Relaxed structures from a DFT study of an interstitial O2 molecule in amorphous In-Ga-Zn oxide (In:Ga:Zn = 4:1:1)

They can include metastable forms and reference structures, such as a clean host or a free molecule. Learned potentials proposed many of the starting structures, and made any amorphous part.

A periodic cell (Ga12In48O104Zn12, net moment 2 μB), relaxed in r2SCAN:
176
Lattice="13.0452 0 0 0 13.0452 0 0 0 13.0452" pbc="T T T"
O 3.281 8.38 0.192
O 9.569 2.449 0.305
O 9.838 5.446 0.315
Ga 2.458 12.684 0.256
O 5.37 5.965 0.402
In 12.627 11.469 0.422
O 12.335 4.337 0.55
O 7.646 7.994 0.515
O 0.876 9.696 0.473
O 6.988 3.409 0.596
O 0.358 6.868 0.643
O 8.525 11.109 0.706
In 6.552 12.077 0.731
O 2.539 1.409 0.833
O 6.025 9.928 0.756
O 10.955 8.282 1.045
Zn 10.618 0.967 1.217
In 4.069 10.104 1.32
O 12.574 1.663 1.408
In 4.319 4.375 1.413
O 2.252 4.481 1.42
In 11.477 6.222 1.529
In 8.758 4.127 1.561
O 7.46 0.767 1.654
O 4.598 12.169 1.685
Zn 6.489 6.833 1.802
In 1.645 8.065 1.874
O 1.535 12.165 1.856
In 7.947 9.584 1.998
Ga 12.355 3.387 2.188
O 11.941 11.132 2.392
Ga 6.446 2.081 2.503
In 1.359 1.089 2.621
O 4.731 2.689 2.566
O 10.585 3.67 2.622
O 7.918 5.734 2.681
O 2.947 9.53 2.927
O 12.851 5.296 3.028
In 11.352 9.091 2.988
Zn 0.921 10.738 2.986
O 10.074 0.684 3.057
O 5.275 5.455 3.131
O 2.458 6.595 3.125
Ga 1.631 4.855 3.155
O 6.826 8.232 3.246
O 6.993 11.205 3.192
O 7.711 3.241 3.3
O 0.741 2.981 3.38
O 10.716 6.936 3.384
O 0.353 8.845 3.416
O 9.327 9.284 3.563
In 4.534 12.738 3.599
In 8.19 12.895 3.677
O 6.167 0.867 4.023
Ga 6.766 4.759 4.079
In 8.707 7.122 4.074
In 11.377 12.335 4.092
O 0.095 0.391 4.269
O 2.989 0.948 4.256
In 9.671 2.843 4.284
Zn 3.923 2.833 4.511
In 3.981 6.312 4.508
In 6.115 9.712 4.549
O 2.712 4.402 4.658
In 11.835 5.835 4.81
Ga 3.058 9.754 4.808
O 1.537 11.04 4.859
O 4.435 11.072 4.875
Zn 12.879 2.351 5.049
O 11.56 10.33 4.976
O 4.478 8.345 5.107
O 9.518 12.081 5.189
O 8.41 1.442 5.275
O 5.779 3.526 5.271
O 10.085 4.722 5.26
O 7.234 6.046 5.344
O 11.075 2.099 5.628
In 9.547 9.994 5.626
O 1.479 6.778 5.677
In 1.663 12.978 5.669
In 0.2 9.408 5.815
O 12.127 7.612 5.904
In 6.524 1.624 6.035
O 12.907 4.33 5.988
O 9.202 7.852 6.003
O 7.447 10.11 6.074
O 2.25 9.099 6.378
O 0.953 1.723 6.592
O 4.231 5.916 6.598
O 6.088 12.695 6.635
In 1.781 3.884 6.737
In 9.768 0.791 6.765
O 3.609 2.851 6.82
O 1.509 6.352 6.816
Zn 4.452 11.772 6.825
In 10.944 3.851 7.037
O 11.7 12.96 7.123
In 5.291 4.252 7.239
In 7.758 6.889 7.214
In 4.105 7.899 7.272
Ga 7.32 11.481 7.274
In 10.792 7.697 7.492
O 2.809 12.581 7.45
O 4.476 10.012 7.644
O 10.177 9.822 7.75
O 9.345 2.652 7.782
O 6.431 2.576 7.907
O 0.061 10.219 7.872
O 10.37 5.636 7.981
O 8.624 12.584 7.969
Ga 12.771 1.154 8.055
Zn 3.031 1.49 8.178
O 6.032 7.714 8.338
O 12.132 2.831 8.443
O 7.018 5.242 8.401
In 2.468 10.169 8.431
In 11.348 11.415 8.511
O 1.865 4.541 8.879
O 12.399 7.456 8.909
O 8.912 7.719 8.864
O 2.697 7.975 8.864
O 7.247 10.454 8.899
O 1.305 1.427 9.175
In 8.39 3.774 9.182
Zn 5.521 9.522 9.347
Ga 8.864 9.488 9.377
O 4.13 2.487 9.546
O 5.954 0.09 9.611
Ga 5.851 1.902 9.55
Zn 13.005 9.227 9.571
In 1.309 6.579 9.68
O 12.176 12.968 9.711
Ga 6.444 6.611 9.822
In 11.085 5.997 9.912
In 0.307 3.294 10.027
O 9.738 11.093 10.035
In 7.878 12.312 10.014
O 1.326 10.802 10.122
O 3.939 10.308 10.24
In 1.217 12.836 10.425
O 9.93 4.318 10.486
O 5.02 5.547 10.474
In 3.326 4.085 10.595
O 7.035 2.895 10.665
O 12.888 5.247 10.768
O 5.802 8.209 11.043
O 0.88 8.252 11.007
O 7.631 5.969 11.13
In 4.755 12.086 11.077
O 8.933 0.598 11.178
Zn 10.966 0.617 11.168
O 8.556 9.156 11.33
O 3.148 0.343 11.387
O 2.547 5.944 11.425
O 10.867 7.336 11.428
O 12.079 2.226 11.467
O 6.649 11.195 11.588
O 1.618 3.249 11.699
In 2.269 9.67 11.723
O 11.784 10.271 11.848
In 6.311 4.537 11.981
In 4.274 7.033 11.988
In 10.812 3.725 12.237
Ga 6.851 9.325 12.175
In 9.831 10.872 12.168
In 9.021 7.145 12.262
O 4.427 3.564 12.412
O 0.747 12.874 12.43
O 5.804 0.647 12.483
In 7.732 1.677 12.523
In 12.381 8.381 12.502
Zn 4.088 1.69 12.614
O 3.343 11.169 12.725
Zn 0.597 1.864 12.776
In 1.1 5.097 12.751
O 10.916 12.649 12.897

A periodic cell (Ga12In48O104Zn12, net moment 2 μB), relaxed in HSE06:
176
Lattice="13.0452 0 0 0 13.0452 0 0 0 13.0452" pbc="T T T"
O 3.288 8.386 0.178
Ga 2.429 12.677 0.242
O 9.571 2.45 0.297
O 9.842 5.448 0.334
O 5.371 5.958 0.404
In 12.616 11.456 0.423
O 7.67 7.998 0.515
O 0.878 9.693 0.464
O 7.021 3.422 0.564
O 12.332 4.344 0.555
O 0.372 6.863 0.644
O 8.508 11.082 0.68
In 6.557 12.071 0.733
O 2.528 1.391 0.831
O 6.027 9.921 0.756
O 11 8.267 1.064
Zn 10.61 0.963 1.216
In 4.075 10.1 1.313
O 12.568 1.67 1.401
In 4.324 4.377 1.406
O 2.264 4.492 1.421
In 11.485 6.226 1.534
In 8.763 4.126 1.563
O 7.456 0.762 1.658
O 4.628 12.14 1.708
Zn 6.511 6.834 1.795
O 1.509 12.172 1.844
In 1.642 8.073 1.876
In 7.955 9.584 2.002
Ga 12.343 3.387 2.188
O 11.941 11.121 2.39
Ga 6.456 2.065 2.525
O 4.754 2.698 2.546
In 1.334 1.085 2.61
O 10.572 3.638 2.631
O 7.92 5.729 2.69
O 2.952 9.535 2.918
O 12.843 5.292 3.037
In 11.363 9.084 2.992
Zn 0.918 10.744 2.993
O 10.071 0.639 3.05
Ga 1.626 4.863 3.148
O 5.27 5.457 3.135
O 2.45 6.604 3.121
O 7.029 11.194 3.201
O 7.711 3.245 3.3
O 6.84 8.241 3.254
O 0.723 2.971 3.373
O 10.712 6.924 3.389
O 0.355 8.848 3.41
O 9.343 9.273 3.555
In 4.527 12.738 3.6
In 8.202 12.885 3.685
O 6.163 0.852 4.029
Ga 6.761 4.764 4.075
In 8.71 7.121 4.076
In 11.373 12.321 4.083
O 2.987 0.947 4.231
O 0.088 0.379 4.269
In 9.658 2.869 4.309
Zn 3.915 2.851 4.475
In 3.974 6.324 4.489
In 6.122 9.719 4.545
O 2.704 4.407 4.642
In 11.832 5.844 4.817
Ga 3.054 9.763 4.805
O 1.544 11.052 4.861
O 4.444 11.071 4.864
Zn 12.864 2.339 5.048
O 11.563 10.328 4.975
O 4.474 8.354 5.101
O 9.525 12.078 5.193
O 8.406 1.446 5.275
O 5.77 3.51 5.257
O 10.106 4.723 5.276
O 7.256 6.029 5.348
O 11.057 2.114 5.635
In 9.549 9.99 5.617
O 1.495 6.753 5.668
In 1.674 12.993 5.654
In 0.193 9.424 5.832
O 12.127 7.617 5.915
In 6.522 1.614 6.031
O 12.911 4.34 5.996
O 9.193 7.852 6.003
O 7.452 10.126 6.061
O 2.239 9.113 6.376
O 0.938 1.715 6.591
O 4.249 5.933 6.568
O 6.093 12.696 6.648
In 9.756 0.813 6.774
O 3.582 2.89 6.841
In 1.752 3.861 6.75
O 1.458 6.413 6.809
Zn 4.454 11.765 6.823
In 10.951 3.858 7.05
O 11.668 12.986 7.149
In 5.279 4.254 7.202
In 7.756 6.886 7.214
In 4.119 7.898 7.26
Ga 7.336 11.49 7.267
O 2.833 12.631 7.408
In 10.789 7.697 7.492
O 10.171 9.829 7.741
O 4.466 10.003 7.65
O 9.344 2.677 7.798
O 6.387 2.579 7.878
O 0.029 10.223 7.878
O 10.397 5.639 7.999
O 8.622 12.601 7.973
Ga 12.766 1.158 8.065
Zn 3.034 1.496 8.187
O 6.032 7.705 8.337
O 12.147 2.842 8.444
O 7.023 5.242 8.398
In 2.492 10.118 8.455
In 11.331 11.424 8.498
O 8.916 7.73 8.841
O 2.702 7.956 8.846
O 1.857 4.55 8.883
O 12.4 7.448 8.912
O 7.251 10.463 8.891
O 1.295 1.417 9.182
In 8.408 3.806 9.199
Zn 5.529 9.519 9.355
Ga 8.858 9.492 9.369
Ga 5.854 1.918 9.537
O 5.96 0.108 9.635
O 4.128 2.484 9.57
Zn 13.01 9.214 9.555
In 1.322 6.579 9.702
O 12.177 12.952 9.712
Ga 6.434 6.603 9.822
In 11.11 6.002 9.921
In 0.308 3.302 10.032
O 9.733 11.091 10.032
In 7.871 12.315 10.013
O 1.354 10.799 10.103
O 3.95 10.31 10.253
In 1.211 12.822 10.416
O 9.94 4.342 10.504
O 5.019 5.543 10.486
O 7.043 2.906 10.643
In 3.325 4.082 10.604
O 12.904 5.253 10.768
O 0.887 8.263 11.004
O 7.622 5.967 11.13
O 5.805 8.199 11.054
In 4.757 12.089 11.08
O 8.917 0.585 11.19
Zn 10.967 0.614 11.174
O 8.554 9.15 11.319
O 3.141 0.319 11.39
O 2.558 5.94 11.436
O 10.867 7.32 11.447
O 12.07 2.241 11.462
O 6.639 11.19 11.58
O 1.612 3.26 11.697
In 2.267 9.677 11.733
O 11.764 10.253 11.882
In 6.309 4.531 11.974
In 4.283 7.029 12
In 10.809 3.728 12.248
Ga 6.859 9.328 12.176
In 9.824 10.871 12.157
In 9.015 7.131 12.252
O 4.432 3.559 12.416
O 0.73 12.858 12.413
O 5.814 0.639 12.498
In 7.731 1.679 12.522
In 12.388 8.372 12.505
Zn 4.087 1.679 12.62
O 3.334 11.169 12.739
Zn 0.584 1.858 12.766
In 1.105 5.096 12.759
O 10.912 12.636 12.896

A periodic cell (Ga12In48O104Zn12, charge -1, net moment 1 μB), relaxed in r2SCAN:
176
Lattice="13.0452 0 0 0 13.0452 0 0 0 13.0452" pbc="T T T"
O 3.308 8.394 0.139
O 9.572 2.449 0.33
O 9.914 5.407 0.325
Ga 2.465 12.633 0.281
O 5.397 5.964 0.433
O 0.876 9.688 0.431
In 12.617 11.494 0.425
O 12.399 4.274 0.545
O 6.996 3.407 0.645
O 0.362 6.843 0.562
O 7.625 8.001 0.552
O 6.022 10.003 0.664
In 6.567 12.095 0.749
O 2.539 1.357 0.838
O 8.529 11.097 0.835
O 10.876 8.168 0.983
Zn 10.628 0.98 1.253
O 2.289 4.327 1.334
O 12.605 1.64 1.399
In 4.367 4.367 1.4
In 4.115 10.045 1.351
In 11.562 6.161 1.51
In 8.774 4.15 1.577
O 7.487 0.769 1.674
O 4.584 12.141 1.697
In 1.662 8.032 1.789
O 1.45 12.117 1.825
Zn 6.485 6.825 1.888
In 7.83 9.528 2.075
Ga 12.416 3.348 2.211
O 11.841 11.068 2.36
Ga 6.47 2.1 2.491
In 1.341 1.028 2.639
O 4.745 2.684 2.583
O 10.631 3.661 2.61
O 7.993 5.771 2.732
O 2.614 6.518 2.867
In 11.261 9.028 2.936
O 2.907 9.499 2.917
Zn 0.863 10.613 2.883
Ga 1.73 4.812 3.04
O 12.966 5.219 2.96
O 6.27 8.416 3.024
O 10.09 0.692 3.093
O 5.328 5.418 3.147
O 7.743 3.247 3.337
O 0.28 8.746 3.256
O 6.941 11.206 3.267
O 0.782 2.912 3.428
O 10.957 6.885 3.399
O 9.205 8.996 3.589
In 4.583 12.699 3.615
In 8.191 12.871 3.663
O 6.186 0.875 4.017
Ga 6.734 4.694 4.144
In 11.336 12.248 4.097
O 0.037 0.32 4.243
O 2.968 0.84 4.253
In 9.749 2.816 4.266
In 9.096 6.638 4.315
O 2.788 4.441 4.538
In 3.975 6.311 4.45
Zn 3.91 2.787 4.557
In 6.011 9.673 4.602
In 12.21 5.872 4.819
Ga 2.97 9.7 4.82
O 1.399 10.902 4.765
O 11.482 10.211 4.949
O 4.346 11.028 4.871
O 9.456 11.955 5.136
Zn 13.013 2.351 5.17
O 10.231 4.847 5.188
O 1.376 6.923 5.236
O 4.329 8.267 5.185
O 8.464 1.428 5.261
O 5.77 3.491 5.345
O 7.274 5.991 5.349
In 9.467 9.856 5.577
In 1.596 12.793 5.592
O 11.138 2.18 5.655
O 12.076 7.618 5.944
In 0.153 9.371 5.869
In 6.564 1.602 6.015
O 13.044 4.316 6.048
O 9.181 7.755 6.121
O 7.393 9.989 6.111
O 1.791 6.606 6.461
O 2.197 9.269 6.503
O 0.898 1.41 6.646
O 4.15 5.729 6.631
O 6.122 12.647 6.574
O 3.48 2.837 6.668
In 2.046 4.432 6.689
In 9.755 0.864 6.803
Zn 4.477 11.754 6.802
In 11.025 3.914 7.031
O 11.558 12.916 7.148
In 7.531 6.956 7.19
In 3.894 7.785 7.288
Ga 7.327 11.427 7.26
In 5.259 4.125 7.431
O 2.775 12.459 7.391
In 10.796 7.635 7.532
O 4.538 9.987 7.592
O 9.402 2.736 7.747
Zn 2.687 1.496 7.783
O 6.596 2.496 7.886
O 10.016 9.637 7.901
O 12.84 10.202 7.862
O 8.639 12.548 7.938
Ga 12.705 1.071 8.097
O 10.314 5.633 8.065
O 5.809 7.632 8.293
O 12.15 2.802 8.44
O 7.017 5.231 8.43
In 2.602 10.266 8.442
In 11.186 11.382 8.538
O 1.914 4.66 8.87
O 12.419 7.363 8.899
O 7.209 10.484 8.916
O 2.663 8.051 8.958
O 8.348 7.668 9.064
O 1.342 1.439 9.187
O 4.384 2.979 9.245
In 8.437 3.833 9.168
Zn 5.51 9.457 9.271
Ga 8.767 9.453 9.45
Ga 5.894 1.971 9.532
Zn 0.024 9.189 9.455
O 5.937 0.167 9.635
In 1.322 6.6 9.709
O 12.198 12.95 9.684
Ga 6.677 6.732 9.86
In 0.386 3.286 9.976
In 11.13 5.931 9.976
O 1.358 10.816 10.05
In 7.874 12.361 9.989
O 9.687 11.117 10.075
O 3.991 10.34 10.235
In 1.279 12.842 10.408
O 9.998 4.239 10.498
O 5.142 5.657 10.536
In 3.418 4.187 10.597
O 7.092 2.919 10.679
O 12.936 5.211 10.795
O 0.83 8.298 10.983
O 5.889 8.27 11.017
In 4.804 12.093 11.1
O 8.962 0.633 11.156
Zn 11.005 0.624 11.161
O 7.744 5.97 11.251
O 3.206 0.37 11.351
O 2.592 5.989 11.442
O 10.846 7.386 11.352
O 8.61 9.191 11.406
O 12.159 2.208 11.456
O 1.71 3.24 11.637
O 6.741 11.269 11.584
In 2.276 9.675 11.689
O 11.716 10.305 11.937
In 6.372 4.574 11.993
In 4.37 7.067 11.98
Ga 6.893 9.364 12.172
In 9.777 10.937 12.23
In 10.861 3.663 12.259
O 4.49 3.55 12.387
In 9.104 7.188 12.407
O 0.783 12.85 12.4
O 5.821 0.669 12.524
In 7.747 1.698 12.508
In 12.349 8.403 12.477
Zn 4.081 1.693 12.634
In 1.143 5.061 12.716
O 3.361 11.151 12.73
Zn 0.662 1.857 12.765
O 10.912 12.7 12.907

A periodic cell (Ga12In48O104Zn12, charge -1, net moment 1 μB), relaxed in HSE06:
176
Lattice="13.0452 0 0 0 13.0452 0 0 0 13.0452" pbc="T T T"
O 3.314 8.406 0.122
O 9.575 2.453 0.318
Ga 2.431 12.64 0.252
O 9.917 5.41 0.352
O 5.4 5.957 0.449
O 0.88 9.693 0.414
In 12.607 11.485 0.421
O 12.402 4.286 0.547
O 7.025 3.415 0.626
O 0.379 6.84 0.56
O 7.65 8 0.554
O 6.019 9.989 0.671
O 2.522 1.349 0.838
O 8.512 11.07 0.797
In 6.571 12.084 0.753
O 10.919 8.16 0.995
Zn 10.623 0.985 1.252
O 2.301 4.346 1.334
In 4.107 10.06 1.331
O 12.598 1.654 1.39
In 4.373 4.366 1.404
In 11.576 6.172 1.512
In 8.781 4.143 1.585
O 7.486 0.757 1.681
O 4.609 12.124 1.71
In 1.671 8.038 1.78
O 1.425 12.126 1.804
Zn 6.509 6.819 1.902
In 7.847 9.522 2.072
Ga 12.412 3.355 2.212
O 11.837 11.06 2.355
Ga 6.478 2.081 2.508
In 1.308 1.023 2.627
O 4.764 2.686 2.569
O 10.624 3.631 2.618
O 8 5.747 2.755
O 2.619 6.532 2.863
In 11.277 9.016 2.935
O 2.92 9.502 2.9
Zn 0.857 10.614 2.874
Ga 1.731 4.838 3.03
O 12.964 5.216 2.968
O 10.08 0.681 3.096
O 6.327 8.402 3.055
O 5.33 5.411 3.167
O 0.286 8.743 3.219
O 7.745 3.232 3.344
O 6.973 11.19 3.254
O 0.76 2.897 3.428
O 10.956 6.871 3.406
O 9.235 9.002 3.567
In 4.558 12.706 3.606
In 8.192 12.857 3.668
O 6.179 0.849 4.02
In 11.321 12.229 4.082
O 0.018 0.298 4.233
O 2.949 0.831 4.236
Ga 6.734 4.68 4.154
In 9.75 2.788 4.267
In 9.109 6.601 4.333
In 3.972 6.312 4.442
O 2.776 4.454 4.529
Zn 3.896 2.806 4.557
In 6.019 9.687 4.584
In 12.207 5.87 4.824
Ga 2.967 9.696 4.809
O 1.399 10.895 4.754
O 4.353 11.022 4.848
O 11.486 10.202 4.952
O 9.455 11.925 5.102
Zn 12.999 2.349 5.181
O 10.25 4.84 5.194
O 1.374 6.925 5.238
O 4.319 8.265 5.178
O 8.463 1.415 5.28
O 5.754 3.464 5.34
O 7.31 5.939 5.378
In 9.459 9.842 5.543
In 1.584 12.781 5.566
O 11.119 2.198 5.678
O 12.096 7.62 5.949
In 0.144 9.393 5.895
In 6.555 1.583 6.007
O 0.005 4.326 6.054
O 9.177 7.752 6.117
O 7.396 10.009 6.089
O 1.803 6.612 6.429
O 2.185 9.287 6.498
O 0.861 1.363 6.643
O 4.163 5.727 6.62
O 6.115 12.643 6.59
O 3.44 2.852 6.677
In 2.042 4.45 6.697
Zn 4.473 11.735 6.783
In 9.728 0.917 6.856
In 11.026 3.929 7.041
In 7.542 6.934 7.202
O 11.498 12.945 7.184
In 3.916 7.779 7.277
Ga 7.335 11.431 7.254
O 2.773 12.459 7.346
In 5.251 4.116 7.423
In 10.81 7.649 7.52
O 4.535 9.973 7.591
Zn 2.643 1.469 7.741
O 9.402 2.778 7.789
O 6.572 2.487 7.857
O 10.007 9.624 7.914
O 12.797 10.215 7.868
O 8.623 12.565 7.946
Ga 12.683 1.071 8.111
O 10.35 5.658 8.071
O 5.813 7.621 8.284
O 12.163 2.815 8.439
O 7.023 5.226 8.445
In 2.624 10.241 8.445
In 11.153 11.39 8.532
O 1.914 4.68 8.87
O 12.425 7.379 8.903
O 2.664 8.042 8.925
O 7.21 10.49 8.908
O 8.325 7.667 9.068
O 1.332 1.434 9.188
In 8.454 3.877 9.211
O 4.424 3.039 9.255
Zn 5.516 9.453 9.275
Ga 8.757 9.45 9.446
Ga 5.911 1.994 9.522
Zn 0.023 9.199 9.453
O 5.939 0.194 9.667
In 1.336 6.611 9.716
O 12.194 12.944 9.685
Ga 6.674 6.736 9.868
In 0.392 3.298 9.973
In 11.162 5.954 9.977
O 1.381 10.822 10.027
In 7.86 12.358 9.996
O 9.676 11.122 10.073
O 3.996 10.349 10.238
In 1.268 12.837 10.396
O 10.019 4.283 10.517
In 3.425 4.2 10.607
O 5.149 5.669 10.564
O 7.109 2.93 10.676
O 12.957 5.222 10.783
O 0.842 8.312 10.98
O 5.892 8.267 11.03
In 4.8 12.102 11.101
O 8.943 0.621 11.168
Zn 11.004 0.627 11.172
O 7.74 5.963 11.258
O 3.195 0.357 11.361
O 12.149 2.23 11.449
O 2.604 5.994 11.447
O 10.854 7.368 11.38
O 8.609 9.189 11.398
O 1.709 3.257 11.626
O 6.719 11.264 11.579
In 2.277 9.686 11.689
In 6.371 4.572 11.997
In 4.383 7.065 12.002
O 11.704 10.29 11.955
Ga 6.9 9.368 12.178
In 9.777 10.931 12.218
In 10.861 3.677 12.27
O 4.494 3.548 12.393
In 9.101 7.17 12.399
O 0.758 12.846 12.378
O 5.831 0.662 12.543
In 7.745 1.699 12.509
In 12.362 8.399 12.481
Zn 4.087 1.686 12.653
In 1.15 5.066 12.713
O 3.346 11.16 12.733
Zn 0.648 1.862 12.754
O 10.908 12.688 12.91

A periodic cell (Ga12In48O102Zn12), relaxed in r2SCAN:
174
Lattice="13.0452 0 0 0 13.0452 0 0 0 13.0452" pbc="T T T"
O 3.318 8.394 0.168
O 9.887 5.433 0.338
O 9.571 2.47 0.363
O 5.391 5.98 0.424
O 7.617 8.024 0.52
O 0.852 9.711 0.489
O 6.087 10.127 0.505
In 12.619 11.518 0.473
O 6.997 3.449 0.639
O 12.382 4.297 0.58
O 0.345 6.874 0.583
Ga 2.607 12.545 0.562
O 8.563 11.193 0.801
In 6.578 12.168 0.784
O 2.617 1.327 0.925
O 10.882 8.206 1.012
Zn 10.625 1 1.28
O 2.3 4.4 1.385
In 4.382 4.375 1.409
In 4.3 9.905 1.414
O 12.627 1.66 1.454
In 11.537 6.194 1.507
In 8.751 4.185 1.599
O 7.493 0.828 1.723
O 4.546 12.115 1.73
In 1.619 8.073 1.818
Zn 6.436 6.9 1.861
In 7.856 9.579 1.958
O 1.508 12.125 2.021
Ga 12.391 3.366 2.243
O 11.854 11.09 2.411
Ga 6.462 2.132 2.551
O 4.746 2.737 2.646
In 1.342 1.066 2.714
O 10.608 3.7 2.652
O 7.92 5.831 2.726
O 6.003 8.648 2.721
In 11.236 9.06 2.944
O 2.908 9.503 2.872
O 12.928 5.23 2.979
O 2.448 6.6 3.036
Zn 0.912 10.635 3.034
O 10.112 0.726 3.129
Ga 1.702 4.843 3.083
O 5.256 5.502 3.161
O 6.994 11.249 3.196
O 0.262 8.792 3.338
O 7.718 3.31 3.375
O 10.917 6.915 3.415
O 0.749 2.937 3.491
O 9.106 8.995 3.581
In 4.552 12.72 3.643
In 8.208 12.908 3.678
O 6.166 0.898 4.051
Ga 6.68 4.775 4.139
In 11.339 12.25 4.129
O 0.056 0.276 4.311
O 2.961 0.857 4.324
In 9.727 2.828 4.299
In 9.039 6.707 4.289
In 3.906 6.391 4.495
In 6.107 9.697 4.505
Zn 3.901 2.826 4.597
O 2.752 4.478 4.586
Ga 3.09 9.541 4.739
In 12.075 5.776 4.802
O 4.387 10.98 4.818
O 11.492 10.136 4.979
O 1.554 10.808 4.979
O 9.479 11.957 5.144
Zn 13.026 2.348 5.235
O 10.168 4.844 5.236
O 4.641 8.253 5.188
O 8.462 1.432 5.291
O 7.21 6.123 5.316
O 5.753 3.583 5.378
In 9.488 9.87 5.601
O 11.147 2.21 5.691
In 0.238 9.203 5.735
In 1.594 12.772 5.662
O 2.176 8.334 5.821
In 6.554 1.644 6.038
O 12.261 7.421 6.016
O 0.036 4.382 6.098
O 9.225 7.776 6.125
O 7.409 10.011 6.084
O 6.057 12.662 6.542
O 0.909 1.415 6.696
O 3.483 2.849 6.692
In 2.053 4.443 6.726
O 3.853 5.763 6.714
Zn 4.426 11.743 6.721
In 9.781 0.88 6.841
In 11.011 3.908 7.095
In 7.473 7.067 7.157
Ga 7.3 11.477 7.208
O 11.575 12.904 7.212
In 3.793 7.851 7.261
In 5.208 4.185 7.45
In 10.845 7.582 7.498
O 4.221 9.98 7.492
O 2.783 12.485 7.459
Zn 2.709 1.523 7.848
O 9.38 2.75 7.783
O 0.137 10.209 7.79
O 6.572 2.562 7.885
O 10.173 9.618 7.919
O 8.553 12.631 7.894
O 10.283 5.626 8.106
Ga 12.734 1.069 8.158
O 5.712 7.696 8.262
O 6.961 5.305 8.387
O 12.146 2.796 8.482
In 2.519 10.463 8.582
In 11.387 11.319 8.585
O 2.366 8.165 8.784
O 7.197 10.491 8.829
O 1.878 4.68 8.886
O 12.402 7.335 8.93
O 8.282 7.737 9.014
O 1.35 1.471 9.24
In 8.411 3.913 9.163
Zn 5.472 9.512 9.183
O 4.367 3.03 9.25
Zn 0.202 9.073 9.339
Ga 8.798 9.502 9.402
Ga 5.88 2.014 9.528
O 5.95 0.219 9.616
O 12.262 12.943 9.74
In 1.306 6.581 9.765
Ga 6.636 6.783 9.833
In 7.892 12.423 9.929
In 0.38 3.289 10.028
In 11.117 5.928 10.013
O 9.719 11.162 9.998
O 4.017 10.395 10.186
O 1.319 10.894 10.22
O 9.99 4.232 10.52
O 5.122 5.689 10.533
In 3.413 4.189 10.642
In 1.34 12.932 10.561
O 7.09 2.954 10.675
O 12.924 5.21 10.843
O 0.846 8.311 11.021
O 5.872 8.298 10.977
In 4.837 12.128 11.098
O 3.3 0.466 11.242
O 8.987 0.615 11.194
Zn 11.025 0.651 11.171
O 7.738 5.988 11.187
O 10.837 7.386 11.382
O 8.639 9.228 11.355
O 12.189 2.208 11.51
O 2.587 6 11.459
O 6.795 11.321 11.454
O 1.714 3.252 11.699
In 2.23 9.73 11.808
In 6.373 4.603 11.985
In 4.372 7.095 11.984
Ga 6.906 9.457 12.029
O 11.698 10.35 11.988
In 9.773 11.041 12.172
In 10.861 3.669 12.283
O 4.497 3.555 12.408
In 9.069 7.2 12.377
O 5.847 0.684 12.549
In 7.758 1.735 12.505
In 12.324 8.441 12.47
Zn 4.06 1.69 12.614
O 0.917 12.835 12.57
Zn 0.71 1.832 12.838
In 1.132 5.082 12.759
O 3.433 11.151 12.76
O 10.959 12.752 12.93
